Relaxed surfaces of Ca4NiAu7 (Pm)

Miller indices refer to the conventional cell with roughly a = 8.0 Å, b = 4.6 Å, c = 7.0 Å, beta = 90.3°. A slab's termination, or an adsorbate's site, needn't be the most stable one. Unless it was free, the lattice is the bulk crystal's, which may come from another functional.

A (101) slab (14 Au, 8 Ca and 2 Ni atoms), relaxed in r2SCAN with the first 12 atoms held:
24
Lattice="4.5111 0 0 0 10.646 0 0 0 24.8156" pbc="T T F"
Ca 0 0.798 10.868
Ni 0 3.852 10.929
Ca 2.256 6.019 10.862
Au 2.256 9.202 10.915
Au 2.256 2.929 11.68
Au 0 8.089 11.893
Au 0 5.583 12.923
Au 2.256 0.513 13.124
Ca 2.256 7.8 14.049
Ca 0 2.507 14.065
Au 2.256 4.706 14.139
Au 0 9.895 14.262
Au 0 1.357 7.894
Au 2.256 6.588 7.931
Ca 2.256 3.221 8.649
Au 2.256 0.053 8.66
Ca 0 8.514 8.714
Au 0 5.305 8.89
Ni 0 8.311 16.162
Au 2.256 3.101 16.291
Ca 0 5.403 16.259
Ca 2.256 10.554 16.354
Au 2.256 7.525 16.909
Au 0 1.815 17.052

A (101) slab (28 Au, 16 Ca and 4 Ni atoms), relaxed in r2SCAN with the first 20 atoms held:
48
Lattice="9.0222 0 0 0 10.646 0 0 0 25.8451" pbc="T T F"
Ni 0 3.852 10.929
Ni 4.511 3.852 10.929
Au 2.256 9.202 10.915
Au 6.767 9.202 10.915
Au 2.256 2.929 11.68
Au 6.767 2.929 11.68
Au 0 8.089 11.893
Au 4.511 8.089 11.893
Au 0 5.583 12.923
Au 4.511 5.583 12.923
Au 2.256 0.513 13.124
Au 6.767 0.513 13.124
Ca 2.256 7.8 14.049
Ca 6.767 7.8 14.049
Ca 0 2.507 14.065
Ca 4.511 2.507 14.065
Au 2.256 4.706 14.139
Au 6.767 4.706 14.139
Au 0 9.895 14.262
Au 4.511 9.895 14.262
Au 0 1.146 8.037
Au 2.258 6.586 7.988
Au 6.764 6.586 7.988
Au 2.508 0.191 8.705
Au 6.514 0.191 8.705
Ca 2.206 3.2 8.715
Ca 6.817 3.2 8.715
Ca 0 8.554 8.744
Ca 4.511 8.491 8.759
Au 0 5.314 8.91
Au 4.511 5.25 8.875
Ca 4.511 0.785 10.943
Ca 2.257 6.016 10.938
Ca 6.765 6.016 10.938
Ca 0 0.777 10.954
Ni 4.511 8.271 16.132
Ni 0 8.316 16.172
Au 2.422 3.104 16.295
Au 6.601 3.104 16.295
Ca 0 5.42 16.262
Ca 4.511 5.417 16.292
Ca 2.227 10.61 16.376
Ca 6.795 10.61 16.376
Au 2.247 7.573 16.945
Au 6.775 7.573 16.945
Au 0 2.063 16.987
Au 4.511 1.734 17.36
Au 4.511 9.759 18.116

A (100) slab (14 Au, 8 Ca and 2 Ni atoms), relaxed in r2SCAN with the first 10 atoms held:
24
Lattice="4.5111 0 0 0 7.1163 0 0 0 30.4388" pbc="T T F"
Ni 0 0.589 12.548
Au 0 3.229 12.526
Au 2.256 0.561 13.738
Au 2.256 3.586 13.983
Ca 0 5.677 14.832
Ca 0 2.102 15.607
Au 2.256 0.091 16.513
Au 2.256 4.257 16.567
Au 0 4.278 18.049
Au 0 0.136 18.213
Ca 0 1.728 7.868
Au 2.256 3.7 8.329
Au 2.256 6.776 8.562
Au 0 4.072 9.892
Au 0 6.946 10.189
Ca 2.256 1.907 10.864
Ca 2.256 5.477 11.613
Ca 2.256 2.21 18.881
Ca 2.256 5.779 19.668
Ni 0 0.855 20.571
Au 0 3.452 20.716
Au 2.256 1.085 21.652
Au 2.256 4.148 22.22
Ca 0 6.097 22.57

A (102) slab (28 Au, 16 Ca and 4 Ni atoms), relaxed in r2SCAN with the first 18 atoms held:
48
Lattice="4.5111 0 0 0 17.5283 0 0 0 27.875" pbc="T T F"
Au 2.256 6.727 11.537
Au 0 13.755 11.646
Au 0 5.366 12.123
Ca 0 8.874 12.184
Au 0 2.664 12.328
Ca 0 16.915 12.465
Au 2.256 1.455 13.215
Ni 0 11.759 13.185
Au 2.256 10.65 13.614
Ca 2.256 13.842 13.79
Ca 2.256 4.426 14.085
Au 2.256 7.906 14.242
Au 2.256 16.852 14.824
Au 0 6.352 14.934
Au 0 15.491 15.41
Ca 0 1.471 15.472
Au 0 12.79 15.616
Ca 0 9.512 15.753
Ca 2.256 1.773 7.753
Au 2.256 5.115 7.953
Au 2.256 14.332 8.182
Au 0 3.609 8.422
Au 0 12.857 8.752
Ca 0 16.065 9.032
Ca 0 6.772 9.241
Au 0 10.223 9.316
Ni 0 1.53 9.825
Au 2.256 8.845 9.879
Au 2.256 0.462 10.329
Ca 2.256 3.699 10.609
Ca 2.256 11.927 10.615
Au 2.256 15.291 11.033
Ni 0 4.334 16.414
Au 2.256 11.605 16.555
Au 2.256 3.244 16.823
Ca 2.256 6.37 17.224
Ca 2.256 14.584 17.262
Au 2.256 0.535 17.585
Au 2.256 9.402 18.058
Au 0 16.588 18.288
Au 0 8.029 18.608
Ca 0 11.536 18.745
Ca 0 2.288 18.922
Au 0 5.323 18.88
Ni 0 14.422 19.498
Au 2.256 3.988 19.845
Au 2.256 13.395 19.924
Ca 2.256 16.333 20.226
